Relaxed structures: V(110) on SrO(001) (rock salt structure)

The metal film is strained to fit the substrate, and the learned potential PET-MAD placed it. DFT then relaxed the substrate's upper half and the film's two nearest planes, with the rest of the film rigid.

The interface (20 O, 20 Sr and 40 V atoms), relaxed in r2SCAN+rVV10:
80
Lattice="3.6347 3.6347 0 -7.2695 10.9042 0 0 0 27.761" pbc="T T F"
Sr 0 -0.001 5.5
Sr 0 3.634 5.5
Sr -3.635 7.269 5.5
Sr 0 7.269 5.5
Sr -3.635 10.903 5.5
O 1.817 1.817 5.555
O -1.817 5.451 5.555
O 1.817 5.451 5.555
O -5.452 9.086 5.555
O -1.817 9.086 5.555
O 0 0 8.036
Sr 1.817 1.817 8.036
O 0 3.635 8.036
Sr -1.817 5.452 8.036
Sr 1.817 5.452 8.036
O -3.635 7.27 8.036
O 0 7.27 8.036
Sr -5.452 9.087 8.036
Sr -1.817 9.087 8.036
O -3.635 10.904 8.036
Sr -3.64 14.524 10.532
Sr 0.033 3.645 10.624
O 1.805 5.503 10.632
Sr -3.668 7.254 10.629
Sr 0.024 7.256 10.63
O -5.451 9.004 10.626
Sr -3.68 10.862 10.622
O -5.458 12.706 10.616
O -1.812 5.456 10.682
O -1.831 9.054 10.681
O -3.638 14.514 12.862
Sr 2.02 5.413 13.211
Sr -1.822 5.494 13.23
Sr -1.831 8.985 13.227
Sr -5.682 9.056 13.202
Sr -5.46 12.689 13.224
O -3.767 7.242 13.414
O 0.114 7.229 13.421
O 0.072 3.789 13.457
O -3.747 10.671 13.45
V 0.076 4.082 15.436
V 0.246 7.111 15.396
V -3.898 7.351 15.391
V -3.757 10.338 15.429
V -1.998 5.713 16.131
V -1.649 8.733 16.134
V -1.182 2.053 16.209
V 2.37 2.888 16.165
V -6.058 11.476 16.152
V -2.495 12.331 16.203
V -1.523 3.909 17.887
V -0.756 6.499 17.915
V -2.89 7.895 17.918
V -0.002 9.014 17.948
V -2.128 10.482 17.894
V 0.7 2.487 17.967
V 1.332 4.981 17.958
V -4.985 9.397 17.951
V -4.36 11.879 17.972
V -3.647 14.453 17.981
V -0.734 1.919 19.965
V 2.173 3.01 19.965
V -0.007 4.464 19.965
V -2.188 5.918 19.965
V 0.72 7.008 19.965
V -4.369 7.372 19.965
V -1.461 8.462 19.965
V -3.642 9.916 19.965
V -5.823 11.37 19.965
V -2.915 12.46 19.965
V 0.72 2.465 22.069
V -1.461 3.919 22.069
V 1.446 5.009 22.069
V -0.734 6.463 22.069
V -2.915 7.917 22.069
V -0.007 9.007 22.069
V -5.096 9.371 22.069
V -2.188 10.461 22.069
V -4.369 11.915 22.069
V -3.642 14.459 22.069

The substrate's slab alone (20 O and 20 Sr atoms), relaxed in r2SCAN+rVV10:
40
Lattice="3.6347 3.6347 0 -7.2695 10.9042 0 0 0 27.761" pbc="T T F"
Sr 0 -0.001 5.5
Sr 0 3.634 5.5
Sr -3.635 7.269 5.5
Sr 0 7.269 5.5
Sr -3.635 10.903 5.5
O 1.817 1.817 5.555
O -1.817 5.451 5.555
O 1.817 5.451 5.555
O -5.452 9.086 5.555
O -1.817 9.086 5.555
O 0 0 8.036
Sr 1.817 1.817 8.036
O 0 3.635 8.036
Sr -1.817 5.452 8.036
Sr 1.817 5.452 8.036
O -3.635 7.27 8.036
O 0 7.27 8.036
Sr -5.452 9.087 8.036
Sr -1.817 9.087 8.036
O -3.635 10.904 8.036
Sr 0 0 10.616
O 1.817 1.817 10.644
Sr 0 3.635 10.616
O -1.817 5.452 10.644
O 1.817 5.452 10.644
Sr -3.635 7.269 10.616
Sr 0 7.269 10.616
O -5.452 9.086 10.644
O -1.817 9.086 10.644
Sr -3.635 10.904 10.616
O 0 0 13.1
O 0 3.634 13.1
O -3.635 7.269 13.1
O 0 7.269 13.1
O -3.635 10.904 13.1
Sr 1.817 1.817 13.16
Sr -1.818 5.452 13.16
Sr 1.817 5.452 13.16
Sr -5.452 9.087 13.16
Sr -1.818 9.087 13.16

The strained film alone (40 V atoms), relaxed in r2SCAN+rVV10:
40
Lattice="3.6347 3.6347 0 -7.2695 10.9042 0 0 0 27.761" pbc="T T F"
V -0.595 1.782 15.711
V 2.313 2.873 15.711
V 0.132 4.326 15.711
V -2.049 5.78 15.711
V 0.859 6.871 15.711
V -4.23 7.234 15.711
V -1.322 8.325 15.711
V -3.503 9.779 15.711
V -5.684 11.232 15.711
V -2.776 12.323 15.711
V 0.857 2.326 17.601
V -1.324 3.78 17.601
V 1.584 4.87 17.601
V -0.597 6.324 17.601
V -2.778 7.778 17.601
V 0.13 8.868 17.601
V -4.958 9.232 17.601
V -2.051 10.322 17.601
V -4.231 11.776 17.601
V -3.505 14.32 17.601
V -0.598 1.78 19.613
V 2.31 2.87 19.613
V 0.129 4.324 19.613
V -2.052 5.778 19.613
V 0.856 6.869 19.613
V -4.232 7.232 19.613
V -1.325 8.322 19.613
V -3.506 9.776 19.613
V -5.686 11.23 19.613
V -2.779 12.321 19.613
V 0.856 2.325 21.718
V -1.325 3.779 21.718
V 1.583 4.869 21.718
V -0.598 6.323 21.718
V -2.779 7.777 21.718
V 0.129 8.868 21.718
V -4.959 9.231 21.718
V -2.052 10.322 21.718
V -4.232 11.775 21.718
V -3.506 14.32 21.718
